Relaxed structures from a DFT study of B on C's site at the Si core of the Frank partial of vacancy type in SiC (P63mc)

They can include metastable forms and reference structures, such as a clean host or a free molecule. Learned potentials proposed many of the starting structures, and made any amorphous part.

The defect in the dipole's cell (BC359Si360, net moment 1 μB), relaxed in r2SCAN:
720
Lattice="15.9459 -19.0004 0.0069 16.0182 19.0004 0.1043 0 0 12.3107" pbc="T T T"
Si 19.473 -8.436 0.048
C 14.197 -6.486 0.05
C 21.251 -8.999 0.051
C 19.481 -6.548 0.07
Si 15.983 -5.93 0.067
Si 21.236 -5.87 0.073
C 16.033 -4.059 0.103
C 21.252 -4.002 0.091
C 10.711 -3.706 0.067
Si 17.796 -3.439 0.107
Si 12.551 -3.336 0.102
C 17.876 -1.564 0.146
Si 21.354 -0.927 0.14
C 8.989 2.861 0.12
C 19.489 3.425 0.15
Si 21.239 4.005 0.127
C 10.688 5.6 0.116
Si 7.116 5.742 0.066
C 16.011 5.928 0.122
C 21.273 5.859 0.104
Si 12.457 6.371 0.118
Si 17.769 6.573 0.113
C 7.125 7.65 0.064
C 12.468 8.247 0.096
C 17.769 8.463 0.09
Si 10.659 8.675 0.086
Si 15.991 9.077 0.09
C 10.662 10.555 0.065
C 12.695 -1.511 0.185
Si 10.983 -0.871 0.235
Si 16.135 -0.936 0.158
C 16.129 0.929 0.19
Si 14.391 1.549 0.206
Si 19.515 1.556 0.204
C 14.295 3.408 0.161
Si 10.734 3.742 0.154
Si 16.031 4.056 0.15
C 11.046 0.917 0.293
C 21.251 0.911 0.273
Si 9.224 1.022 0.398
Si 6.353 0.231 1.223
C 4.493 -0.356 1.346
C 7.999 -3.315 1.406
C 2.628 -2.902 1.445
Si 4.455 -2.304 1.418
Si 0.789 0.32 1.432
C 25.138 0.5 1.378
C 16.782 -16.752 1.471
C 18.616 -14.2 1.52
C 13.228 -14.031 1.503
Si 15.03 -13.486 1.513
Si 20.404 -13.52 1.548
C 15.039 -11.566 1.543
C 9.726 -11.094 1.519
Si 13.284 -10.82 1.536
C 7.944 -8.382 1.501
Si 11.514 -8.143 1.539
C 6.165 -5.671 1.476
Si 7.97 -5.22 1.462
Si 24.212 -1.118 1.542
Si 27.176 0.564 1.519
C 6.348 2.285 1.479
Si 2.661 2.877 1.47
C 20.4 -11.589 1.574
Si 18.607 -10.997 1.562
C 18.598 -9.096 1.581
C 13.265 -8.928 1.555
C 23.923 -8.754 1.601
Si 16.83 -8.457 1.577
Si 22.118 -8.31 1.595
C 16.845 -6.567 1.603
C 22.117 -6.44 1.609
C 11.521 -6.262 1.556
Si 18.611 -5.939 1.612
Si 13.34 -5.831 1.591
Si 23.867 -5.715 1.599
C 18.648 -4.064 1.64
C 13.4 -3.982 1.637
C 23.842 -3.892 1.597
Si 15.184 -3.418 1.648
Si 20.398 -3.409 1.639
Si 9.818 -3.01 1.609
Si 25.505 -2.985 1.581
C 29.116 -2.97 1.578
C 30.912 -0.307 1.552
C 27.345 2.55 1.582
Si 29.186 3.029 1.576
Si 8.037 3.304 1.632
Si 23.877 3.797 1.57
C 8.028 5.214 1.618
C 23.927 5.643 1.592
Si 25.75 6.009 1.601
Si 9.776 6.092 1.646
Si 20.412 6.515 1.641
C 9.796 7.975 1.628
Si 7.981 8.368 1.606
C 15.124 8.419 1.634
C 20.417 8.394 1.621
Si 23.993 8.731 1.609
Si 13.329 8.936 1.631
Si 18.654 9.08 1.625
C 13.321 10.833 1.609
C 18.642 10.977 1.606
Si 11.512 11.289 1.603
Si 22.202 11.421 1.602
Si 16.857 11.633 1.604
C 11.498 13.198 1.591
C 16.842 13.553 1.584
Si 13.222 14.077 1.587
Si 18.637 14.175 1.577
Si 14.967 16.75 1.557
C 15.281 -1.554 1.695
C 20.494 -1.544 1.679
Si 13.552 -0.916 1.722
Si 18.733 -0.941 1.69
C 18.7 0.928 1.745
Si 16.957 1.562 1.729
C 11.681 3.318 1.705
C 16.897 3.438 1.693
C 22.084 3.368 1.678
Si 13.41 3.987 1.695
Si 18.639 4.061 1.686
C 13.372 5.837 1.662
C 18.641 5.933 1.656
Si 15.125 6.535 1.657
C 9.952 -1.18 1.803
C 13.572 0.925 1.755
Si 11.83 1.504 1.807
Si 22.051 1.55 1.817
C 8.767 -0.069 2.045
C 7.284 -0.558 2.61
Si 7.18 -2.507 2.9
Si 3.566 0.305 2.92
Si 24.591 1.285 2.94
C 14.038 -16.689 3.008
Si 15.872 -16.098 3.014
C 15.911 -14.171 3.048
Si 12.38 -13.295 3.046
Si 8.847 -7.844 3.04
C 8.833 -5.945 3.018
Si 5.312 -4.944 3.007
C 5.346 -3.001 2.967
C 1.725 -0.325 2.959
C 3.586 2.237 3
Si 5.402 2.907 3.027
Si 17.711 -13.556 3.062
C 17.715 -11.636 3.093
C 12.378 -11.381 3.071
Si 15.941 -10.968 3.087
Si 21.263 -10.888 3.121
Si 10.634 -10.563 3.061
C 15.935 -9.072 3.109
C 21.252 -8.999 3.129
C 10.599 -8.673 3.071
Si 14.178 -8.364 3.101
Si 19.473 -8.436 3.126
Si 24.798 -8.046 3.14
C 14.197 -6.486 3.127
C 19.481 -6.547 3.148
C 24.799 -6.175 3.137
Si 15.983 -5.93 3.145
Si 10.662 -5.569 3.095
Si 26.524 -5.276 3.132
C 10.711 -3.706 3.144
Si 22.995 -3.326 3.137
C 26.492 -3.344 3.125
Si 28.164 -2.341 3.097
C 23.161 -1.426 3.116
C 28.057 -0.262 3.076
Si 29.965 0.354 3.076
C 24.675 3.095 3.112
Si 26.555 3.341 3.125
C 5.382 4.87 3.08
C 26.588 5.256 3.144
Si 7.116 5.743 3.144
Si 23.074 6.337 3.141
C 7.125 7.65 3.143
C 23.076 8.209 3.146
C 10.662 10.556 3.144
C 21.304 10.85 3.143
C 15.976 10.977 3.147
Si 14.175 11.546 3.145
Si 19.537 11.59 3.141
C 14.151 13.48 3.128
C 19.529 13.508 3.12
Si 15.928 14.185 3.12
C 15.905 16.113 3.1
Si 17.727 16.75 3.086
Si 21.237 -5.87 3.151
C 16.033 -4.059 3.181
C 21.254 -4.001 3.171
Si 17.796 -3.439 3.185
Si 12.55 -3.336 3.18
C 17.877 -1.565 3.224
Si 16.135 -0.937 3.236
Si 21.37 -0.928 3.221
C 8.989 2.861 3.197
C 14.296 3.408 3.239
C 19.495 3.424 3.229
Si 10.734 3.742 3.231
Si 21.246 4.002 3.23
Si 16.032 4.057 3.229
C 10.688 5.6 3.194
C 16.011 5.928 3.2
C 21.276 5.856 3.182
Si 12.457 6.371 3.196
Si 17.769 6.573 3.192
C 12.468 8.248 3.174
C 17.769 8.463 3.168
Si 10.659 8.676 3.165
Si 21.32 8.962 3.156
Si 15.991 9.077 3.168
C 12.695 -1.511 3.263
Si 10.983 -0.871 3.312
C 16.13 0.929 3.268
Si 14.391 1.549 3.284
Si 19.542 1.558 3.29
C 11.046 0.917 3.371
C 21.313 0.914 3.364
Si 9.225 1.022 3.476
Si 6.354 0.231 4.301
C 4.495 -0.356 4.424
C 16.781 -16.753 4.548
Si 7.97 -5.22 4.539
C 8 -3.315 4.483
C 2.629 -2.902 4.523
Si 4.456 -2.304 4.496
Si 0.79 0.322 4.505
C 25.295 0.448 4.469
Si 2.662 2.877 4.547
C 18.615 -14.2 4.598
C 13.23 -14.033 4.58
Si 15.031 -13.486 4.591
Si 20.404 -13.52 4.625
C 15.04 -11.567 4.62
C 9.728 -11.09 4.598
Si 18.606 -10.997 4.639
Si 13.284 -10.82 4.615
C 13.265 -8.928 4.632
C 7.944 -8.381 4.579
Si 11.514 -8.143 4.616
C 11.521 -6.262 4.634
C 6.165 -5.671 4.554
C 29.111 -2.938 4.647
Si 24.238 -1.117 4.625
C 30.895 -0.307 4.621
Si 27.224 0.525 4.588
C 6.349 2.285 4.557
Si 14.973 16.753 4.634
C 20.399 -11.59 4.652
C 18.598 -9.096 4.658
C 23.924 -8.752 4.678
Si 16.83 -8.457 4.654
Si 22.118 -8.309 4.673
C 16.845 -6.567 4.681
C 22.118 -6.44 4.687
Si 18.611 -5.938 4.69
Si 13.34 -5.83 4.668
Si 23.868 -5.717 4.678
C 18.649 -4.063 4.718
C 13.4 -3.982 4.715
C 23.847 -3.895 4.676
Si 15.184 -3.418 4.725
Si 20.399 -3.406 4.717
Si 9.818 -3.01 4.686
Si 25.505 -2.987 4.668
C 27.366 2.527 4.65
Si 29.191 3.029 4.657
Si 8.037 3.304 4.71
Si 23.871 3.816 4.676
C 8.028 5.214 4.696
C 23.929 5.656 4.672
C 13.372 5.838 4.739
C 18.641 5.933 4.733
Si 25.751 6.015 4.687
Si 9.776 6.092 4.724
Si 15.124 6.535 4.734
Si 20.412 6.515 4.721
C 9.796 7.976 4.706
Si 7.981 8.37 4.683
C 15.123 8.42 4.711
C 20.417 8.395 4.698
Si 23.993 8.732 4.687
Si 13.328 8.937 4.709
Si 18.654 9.08 4.702
C 13.319 10.835 4.686
C 18.642 10.977 4.684
Si 11.511 11.293 4.68
Si 22.202 11.421 4.68
Si 16.857 11.633 4.682
C 11.496 13.209 4.667
C 16.843 13.553 4.662
Si 13.22 14.083 4.659
Si 18.638 14.175 4.655
C 15.281 -1.554 4.772
C 20.497 -1.541 4.755
Si 13.552 -0.916 4.8
Si 18.737 -0.941 4.766
C 13.572 0.925 4.832
C 18.711 0.927 4.819
Si 16.964 1.563 4.802
C 11.681 3.318 4.782
C 16.898 3.438 4.77
C 22.09 3.365 4.767
Si 13.41 3.987 4.773
Si 18.64 4.059 4.767
C 9.953 -1.18 4.88
Si 11.83 1.504 4.885
Si 22.186 1.522 4.957
C 8.767 -0.069 5.123
C 7.284 -0.558 5.688
Si 24.492 1.278 5.938
C 5.347 -3.001 6.045
Si 7.181 -2.507 5.977
C 1.719 -0.325 6.034
Si 3.565 0.305 5.996
C 14.04 -16.69 6.087
Si 15.873 -16.098 6.094
C 15.911 -14.171 6.126
Si 17.711 -13.556 6.141
Si 12.381 -13.293 6.125
C 12.381 -11.379 6.149
Si 10.636 -10.561 6.139
C 10.6 -8.671 6.148
Si 8.847 -7.843 6.118
C 8.833 -5.945 6.096
Si 5.313 -4.944 6.085
C 28.071 -0.27 6.131
C 3.585 2.237 6.078
Si 5.402 2.907 6.105
C 17.715 -11.636 6.171
Si 15.941 -10.968 6.165
Si 21.263 -10.888 6.199
C 15.935 -9.072 6.186
C 21.252 -8.999 6.207
Si 14.178 -8.364 6.178
Si 19.473 -8.436 6.203
Si 24.799 -8.046 6.218
C 14.197 -6.486 6.205
C 19.482 -6.547 6.226
C 24.801 -6.175 6.216
Si 15.983 -5.93 6.222
Si 21.237 -5.868 6.229
Si 10.662 -5.569 6.172
Si 26.524 -5.274 6.213
C 21.255 -3.999 6.247
C 10.711 -3.706 6.222
Si 22.995 -3.321 6.214
C 26.496 -3.342 6.208
Si 28.165 -2.339 6.183
C 23.161 -1.42 6.19
Si 29.968 0.353 6.16
C 24.697 3.099 6.18
Si 26.548 3.333 6.199
C 5.381 4.87 6.157
C 26.598 5.256 6.216
Si 7.116 5.743 6.222
Si 23.07 6.341 6.22
C 7.125 7.65 6.22
C 23.074 8.213 6.224
C 17.768 8.464 6.245
Si 10.659 8.676 6.242
Si 21.319 8.963 6.233
Si 15.99 9.078 6.246
C 10.663 10.557 6.221
C 21.304 10.851 6.221
C 15.974 10.979 6.225
Si 14.174 11.549 6.221
Si 19.537 11.59 6.219
C 14.148 13.489 6.202
C 19.529 13.508 6.198
Si 15.929 14.187 6.197
C 15.904 16.115 6.176
Si 17.727 16.75 6.164
C 16.033 -4.059 6.258
Si 17.796 -3.439 6.263
Si 12.55 -3.336 6.258
C 17.878 -1.564 6.3
C 12.694 -1.511 6.34
Si 16.136 -0.936 6.312
Si 21.365 -0.914 6.302
C 16.133 0.929 6.342
C 8.99 2.861 6.275
C 14.296 3.408 6.316
C 19.492 3.423 6.308
Si 10.734 3.742 6.309
Si 21.244 3.998 6.302
Si 16.032 4.056 6.306
C 10.688 5.6 6.271
C 16.011 5.928 6.277
C 21.273 5.857 6.26
Si 12.456 6.371 6.274
Si 17.769 6.573 6.269
C 12.467 8.248 6.252
Si 10.983 -0.871 6.39
C 11.046 0.917 6.448
C 21.282 0.918 6.446
Si 14.394 1.549 6.359
Si 19.546 1.554 6.372
Si 9.225 1.022 6.553
Si 6.354 0.231 7.378
C 4.494 -0.356 7.5
C 25.261 0.462 7.511
C 16.781 -16.753 7.627
C 6.165 -5.67 7.632
Si 7.97 -5.22 7.617
C 8 -3.314 7.561
C 2.629 -2.902 7.6
Si 4.456 -2.304 7.573
Si 0.788 0.322 7.585
Si 27.197 0.529 7.641
C 6.348 2.285 7.635
Si 2.661 2.877 7.626
C 18.615 -14.2 7.676
C 13.23 -14.033 7.658
Si 15.03 -13.487 7.67
Si 20.404 -13.52 7.703
C 15.04 -11.567 7.698
C 20.399 -11.59 7.729
C 9.728 -11.088 7.673
Si 18.606 -10.997 7.717
Si 13.285 -10.818 7.692
C 18.597 -9.097 7.736
C 13.265 -8.926 7.71
Si 16.83 -8.457 7.732
C 7.945 -8.38 7.657
Si 11.514 -8.142 7.694
C 11.521 -6.261 7.712
Si 13.34 -5.83 7.746
C 29.111 -2.939 7.725
Si 24.234 -1.107 7.7
C 30.895 -0.307 7.699
C 27.363 2.528 7.721
Si 29.187 3.027 7.737
Si 23.874 3.813 7.736
C 23.929 5.658 7.744
C 11.497 13.208 7.745
C 16.843 13.553 7.738
Si 13.22 14.083 7.739
Si 18.638 14.175 7.732
Si 14.973 16.753 7.714
C 23.924 -8.752 7.756
Si 22.118 -8.309 7.75
C 16.845 -6.567 7.758
C 22.118 -6.44 7.764
Si 18.611 -5.938 7.768
Si 23.868 -5.716 7.756
C 18.648 -4.064 7.795
C 13.4 -3.982 7.792
C 23.846 -3.894 7.752
Si 15.184 -3.418 7.802
Si 20.399 -3.406 7.794
Si 9.818 -3.01 7.764
Si 25.502 -2.982 7.751
C 15.281 -1.554 7.849
C 20.494 -1.543 7.833
Si 18.735 -0.938 7.843
Si 8.037 3.304 7.787
C 16.896 3.438 7.848
C 22.088 3.367 7.84
Si 13.41 3.987 7.85
Si 18.639 4.058 7.842
C 8.028 5.214 7.773
C 13.372 5.837 7.817
C 18.64 5.933 7.811
Si 25.752 6.016 7.758
Si 9.776 6.092 7.801
Si 15.124 6.535 7.812
Si 20.412 6.516 7.797
C 9.796 7.976 7.783
Si 7.981 8.37 7.761
C 15.123 8.42 7.789
C 20.416 8.396 7.776
Si 23.993 8.733 7.764
Si 13.328 8.937 7.786
Si 18.653 9.081 7.78
C 13.319 10.834 7.762
C 18.642 10.977 7.761
Si 11.511 11.293 7.758
Si 22.202 11.421 7.757
Si 16.857 11.633 7.759
Si 13.553 -0.916 7.876
C 13.572 0.925 7.908
C 18.701 0.928 7.898
Si 16.962 1.562 7.882
C 11.681 3.318 7.86
C 9.953 -1.18 7.958
Si 11.831 1.504 7.961
Si 22.171 1.521 8.025
C 8.767 -0.069 8.201
C 7.284 -0.558 8.765
Si 24.467 1.288 8.98
C 5.346 -3.001 9.123
Si 7.18 -2.507 9.055
C 1.723 -0.325 9.11
Si 3.565 0.305 9.073
C 14.037 -16.69 9.165
Si 15.869 -16.099 9.173
C 15.911 -14.171 9.204
Si 17.71 -13.557 9.219
Si 12.38 -13.291 9.202
C 17.715 -11.636 9.249
C 12.382 -11.377 9.226
Si 15.941 -10.968 9.243
Si 10.637 -10.562 9.216
C 10.6 -8.671 9.226
Si 8.847 -7.843 9.196
C 8.833 -5.945 9.174
Si 5.312 -4.944 9.163
C 28.054 -0.264 9.172
Si 29.954 0.352 9.238
C 3.585 2.237 9.156
Si 5.402 2.907 9.182
C 24.692 3.105 9.247
C 5.381 4.87 9.235
Si 17.726 16.75 9.241
Si 21.263 -10.888 9.276
C 15.935 -9.072 9.264
C 21.251 -8.999 9.284
Si 14.178 -8.364 9.256
Si 19.473 -8.436 9.281
Si 24.798 -8.047 9.296
C 14.197 -6.486 9.283
C 19.481 -6.548 9.303
C 24.8 -6.175 9.293
Si 15.983 -5.93 9.3
Si 21.236 -5.869 9.306
Si 10.662 -5.569 9.25
Si 26.524 -5.275 9.293
C 16.032 -4.059 9.335
C 21.253 -4.002 9.324
C 10.711 -3.706 9.3
Si 17.795 -3.439 9.34
Si 12.551 -3.336 9.335
Si 22.993 -3.323 9.29
C 26.493 -3.345 9.287
Si 28.162 -2.336 9.265
C 23.155 -1.428 9.265
Si 26.542 3.342 9.268
C 26.596 5.263 9.288
C 10.689 5.6 9.349
Si 7.116 5.742 9.299
C 21.273 5.858 9.337
Si 23.072 6.34 9.294
Si 17.768 6.573 9.346
C 7.125 7.65 9.297
C 12.468 8.248 9.329
C 23.075 8.212 9.301
C 17.768 8.464 9.323
Si 10.659 8.675 9.319
Si 21.32 8.963 9.31
Si 15.991 9.077 9.323
C 10.662 10.555 9.297
C 21.303 10.851 9.299
C 15.976 10.977 9.302
Si 14.175 11.546 9.296
Si 19.537 11.59 9.297
C 14.151 13.48 9.275
C 19.529 13.508 9.275
Si 15.928 14.186 9.274
C 15.905 16.113 9.253
C 17.875 -1.565 9.377
C 12.695 -1.511 9.417
Si 16.134 -0.936 9.389
Si 21.363 -0.916 9.378
C 16.127 0.929 9.42
Si 14.39 1.549 9.437
Si 19.541 1.553 9.445
C 8.99 2.861 9.352
C 14.295 3.408 9.394
C 19.491 3.424 9.384
Si 10.734 3.742 9.386
Si 21.244 3.999 9.372
Si 16.03 4.057 9.382
C 16.01 5.928 9.354
Si 12.457 6.371 9.351
Si 10.983 -0.871 9.467
C 11.046 0.917 9.526
C 21.278 0.917 9.526
Si 9.225 1.022 9.631
Si 6.353 0.231 10.457
C 7.999 -3.314 10.639
C 4.493 -0.356 10.579
C 25.211 0.48 10.559
C 16.781 -16.752 10.704
C 13.23 -14.03 10.735
Si 15.029 -13.486 10.748
C 7.944 -8.381 10.735
C 6.165 -5.671 10.709
Si 7.97 -5.22 10.695
C 2.628 -2.901 10.678
Si 4.455 -2.304 10.651
Si 0.786 0.32 10.658
Si 27.149 0.545 10.692
C 6.348 2.284 10.712
Si 2.66 2.877 10.703
C 18.616 -14.2 10.753
Si 20.404 -13.52 10.781
C 15.04 -11.566 10.776
C 20.4 -11.59 10.807
C 9.728 -11.09 10.751
Si 18.607 -10.997 10.794
Si 13.285 -10.818 10.77
C 18.598 -9.096 10.813
C 13.265 -8.926 10.788
C 23.923 -8.755 10.833
Si 16.83 -8.457 10.809
Si 22.118 -8.31 10.828
Si 11.514 -8.143 10.772
C 16.844 -6.567 10.836
C 22.117 -6.441 10.841
C 11.52 -6.262 10.79
Si 18.61 -5.939 10.845
Si 13.34 -5.831 10.824
Si 23.867 -5.716 10.833
C 23.843 -3.895 10.829
Si 9.818 -3.01 10.842
Si 25.505 -2.986 10.835
C 29.116 -2.97 10.794
Si 24.231 -1.108 10.77
C 30.906 -0.308 10.768
C 27.35 2.55 10.785
Si 29.18 3.027 10.814
Si 23.875 3.813 10.805
C 23.929 5.657 10.821
Si 25.753 6.013 10.834
Si 7.981 8.368 10.838
Si 23.993 8.731 10.842
C 13.321 10.833 10.84
C 18.641 10.977 10.839
Si 11.512 11.289 10.833
Si 22.202 11.421 10.835
Si 16.857 11.633 10.837
C 11.498 13.198 10.82
C 16.842 13.553 10.817
Si 13.222 14.078 10.81
Si 18.637 14.175 10.81
Si 14.965 16.75 10.791
C 18.646 -4.064 10.872
C 13.4 -3.982 10.87
Si 15.184 -3.418 10.88
Si 20.396 -3.409 10.87
C 15.281 -1.554 10.927
C 20.488 -1.546 10.908
Si 18.73 -0.94 10.919
Si 8.037 3.304 10.865
C 11.681 3.318 10.938
C 16.894 3.438 10.925
C 22.087 3.37 10.914
Si 13.41 3.987 10.928
Si 18.637 4.06 10.916
C 8.028 5.214 10.851
C 13.372 5.837 10.895
C 18.64 5.934 10.888
Si 9.776 6.092 10.879
Si 15.124 6.535 10.89
Si 20.412 6.516 10.872
C 9.796 7.975 10.861
C 15.124 8.419 10.867
C 20.417 8.396 10.854
Si 13.329 8.936 10.864
Si 18.654 9.081 10.857
C 9.953 -1.18 11.036
Si 13.553 -0.916 10.955
C 13.572 0.925 10.987
C 18.691 0.926 10.971
Si 11.83 1.504 11.04
Si 16.954 1.563 10.957
Si 22.16 1.526 11.098
C 8.767 -0.069 11.278
C 7.284 -0.558 11.843
Si 24.446 1.292 12.05
Si 7.18 -2.507 12.133
C 14.048 -16.672 12.242
Si 15.87 -16.092 12.249
Si 5.312 -4.944 12.24
C 5.346 -3.001 12.201
C 1.719 -0.325 12.189
Si 3.563 0.305 12.151
C 3.585 2.237 12.233
C 15.915 -14.165 12.282
Si 17.712 -13.554 12.296
Si 12.38 -13.292 12.277
C 17.717 -11.634 12.327
C 12.381 -11.378 12.304
Si 15.942 -10.968 12.32
Si 10.636 -10.564 12.294
C 15.935 -9.072 12.342
C 10.599 -8.673 12.304
Si 14.178 -8.364 12.334
Si 8.847 -7.844 12.273
C 8.833 -5.945 12.252
Si 10.662 -5.569 12.328
Si 28.145 -2.373 12.338
C 23.147 -1.424 12.34
B 28.003 -0.315 12.272
Si 29.959 0.357 12.318
Si 5.402 2.907 12.26
C 24.691 3.103 12.324
Si 26.541 3.334 12.341
C 5.381 4.87 12.313
C 15.903 16.114 12.332
Si 17.724 16.751 12.319
Si 21.263 -10.888 12.354
Si 24.796 -8.051 12.373
C 24.795 -6.184 12.371
Si 26.518 -5.294 12.368
C 26.481 -3.397 12.362
Si 22.991 -3.323 12.365
C 26.596 5.257 12.371
Si 23.073 6.336 12.372
C 23.076 8.209 12.38
Si 21.32 8.962 12.389
C 21.304 10.85 12.376
C 15.975 10.977 12.38
Si 14.174 11.547 12.376
Si 19.537 11.59 12.374
C 14.149 13.484 12.357
C 19.529 13.508 12.353
Si 15.926 14.186 12.352
